Relaxed structures: Mn6N

One point defect at a time was put into Mn6N: N vacancy; Mn vacancy; H interstitial. The perfect cell has 28 atoms. Its lattice was held, and the atoms relaxed.

Mn6N (C2/m), relaxed in r2SCAN:
{"group": "C2/m", "cell": {"a": 4.417, "b": 7.65, "c": 4.062, "beta": 90.0}, "sites": [["Mn", "4i", 0.153, 0.5, 0.7426], ["Mn", "8j", 0.1737, 0.1734, 0.7426], ["N", "2a", 0, 0, 0]]}

Mn6N (C2/m), relaxed in PBEsol:
{"group": "C2/m", "cell": {"a": 4.402, "b": 7.625, "c": 4.051, "beta": 90.0}, "sites": [["Mn", "4i", 0.1536, 0.5, 0.257], ["Mn", "8j", 0.1733, 0.1731, 0.257], ["N", "2a", 0, 0, 0]]}

A neutral N vacancy in Mn6N (C2/m), 28-atom cell, relaxed in r2SCAN:
{"group": "C2/m", "cell": {"a": 9.247, "b": 7.65, "c": 8.834, "beta": 118.53}, "sites": [["Mn", "4i", 0.1201, 0, 0.224], ["Mn", "4i", 0.1262, 0, 0.741], ["Mn", "4i", 0.1309, 0.5, 0.4883], ["Mn", "4i", 0.1345, 0.5, 0.9882], ["Mn", "8j", 0.1236, 0.321, 0.2213], ["Mn", "8j", 0.1248, 0.1658, 0.9805], ["Mn", "8j", 0.1302, 0.1734, 0.479], ["Mn", "8j", 0.1314, 0.3296, 0.7282], ["N", "2c", 0, 0, 0.5], ["N", "4i", 0.0013, 0.5, 0.2495]]}

A neutral N vacancy in Mn6N (C2/m), 28-atom cell, relaxed in PBEsol:
{"group": "C2/m", "cell": {"a": 9.221, "b": 7.625, "c": 8.804, "beta": 118.52}, "sites": [["Mn", "4i", 0.1208, 0, 0.2244], ["Mn", "4i", 0.1259, 0, 0.7403], ["Mn", "4i", 0.1306, 0.5, 0.4885], ["Mn", "4i", 0.1334, 0.5, 0.9875], ["Mn", "8j", 0.1242, 0.3219, 0.2222], ["Mn", "8j", 0.1248, 0.1658, 0.9803], ["Mn", "8j", 0.1296, 0.173, 0.4786], ["Mn", "8j", 0.1308, 0.3294, 0.7286], ["N", "2c", 0, 0, 0.5], ["N", "4i", 0.0018, 0.5, 0.2499]]}

A neutral Mn vacancy in Mn6N (C2/m), 28-atom cell, spin-polarized, relaxed in r2SCAN (doubtful):
27
Lattice="4.4168 0 4.0623 -2.2084 3.825 4.0623 0 -7.6501 4.0623" pbc="T T T"
Mn 0.824 -1.149 2.841
Mn 0.653 -3.682 3.012
Mn 2.993 -0.083 2.998
Mn 0.868 1.329 3.028
Mn -1.424 2.523 3.011
N 0.014 -0.017 4.043
N 2.194 -3.802 4.133
Mn -0.696 -3.808 5.049
Mn -0.701 1.369 5.023
Mn 1.351 -5.205 5.11
Mn 1.421 -2.458 5.124
Mn -0.818 -1.382 5.086
Mn 3.735 -1.4 5.09
Mn 1.597 -0.053 5.078
Mn 2.911 -2.483 7.041
Mn 2.986 -5.182 7.11
Mn 0.554 -3.81 7.108
Mn -1.467 -2.441 7.122
Mn 0.745 -1.294 7.105
Mn 2.85 -0.042 7.111
Mn 0.786 1.327 7.122
N 2.141 -3.813 8.113
N -2.122 -3.839 8.164
Mn 3.649 -6.424 9.174
Mn 1.526 -5.137 9.229
Mn 1.289 -2.552 9.2
Mn 1.529 -0.044 9.218

A neutral Mn vacancy in Mn6N (C2/m), 28-atom cell, spin-polarized, relaxed in PBEsol (doubtful):
27
Lattice="4.402 0 4.051 -2.201 3.8123 4.051 0 -7.6246 4.051" pbc="T T T"
N 0.055 -0.004 0.06
Mn 0.668 -3.802 2.998
Mn 0.769 -1.338 3.034
Mn 2.927 -0.005 3.023
Mn 0.781 1.327 3.012
Mn -1.466 2.514 3.002
N 0.011 0.007 4.049
Mn 1.413 -5.143 5.089
Mn -0.714 -3.812 5.055
Mn 1.445 -2.509 5.091
Mn -0.772 -1.338 5.087
Mn 3.627 -1.298 5.088
Mn 1.53 -0.017 5.096
Mn -0.777 1.376 5.076
Mn 0.642 -3.789 7.011
Mn 2.963 -5.138 7.062
Mn -1.455 -2.505 7.077
Mn 2.954 -2.503 7.056
Mn 0.772 -1.316 7.061
Mn 2.883 -0.015 7.056
Mn 0.767 1.337 7.069
N 2.125 -3.817 8.107
N -0.005 -0.006 8.09
Mn 3.625 -6.327 9.135
Mn 1.519 0.012 9.142
Mn 1.512 -5.188 9.155
Mn 1.492 -2.45 9.167

A neutral H interstitial in Mn6N (C2/m), 28-atom cell, relaxed in r2SCAN:
{"group": "C2/m", "cell": {"a": 9.247, "b": 7.65, "c": 8.834, "beta": 118.53}, "sites": [["H", "2a", 0, 0, 0], ["Mn", "4i", 0.1198, 0.5, 0.6343], ["Mn", "4i", 0.1209, 0, 0.3876], ["Mn", "4i", 0.122, 0.5, 0.1379], ["Mn", "4i", 0.1249, 0, 0.8896], ["Mn", "8j", 0.1186, 0.325, 0.897], ["Mn", "8j", 0.1209, 0.1728, 0.6469], ["Mn", "8j", 0.1222, 0.3264, 0.398], ["Mn", "8j", 0.1256, 0.1726, 0.1491], ["N", "4i", 0.2398, 0.5, 0.8706], ["N", "4i", 0.2497, 0, 0.6246]]}

A neutral H interstitial in Mn6N (C2/m), 28-atom cell, relaxed in PBEsol:
{"group": "C2/m", "cell": {"a": 9.221, "b": 7.625, "c": 8.804, "beta": 118.52}, "sites": [["H", "2d", 0, 0.5, 0.5], ["Mn", "4i", 0.1201, 0, 0.1349], ["Mn", "4i", 0.1211, 0.5, 0.8878], ["Mn", "4i", 0.1221, 0, 0.6383], ["Mn", "4i", 0.1252, 0.5, 0.3897], ["Mn", "8j", 0.1189, 0.1748, 0.397], ["Mn", "8j", 0.1211, 0.3274, 0.1469], ["Mn", "8j", 0.1223, 0.1733, 0.8978], ["Mn", "8j", 0.1259, 0.3275, 0.6492], ["N", "4i", 0.2404, 0, 0.371], ["N", "4i", 0.2496, 0.5, 0.1245]]}
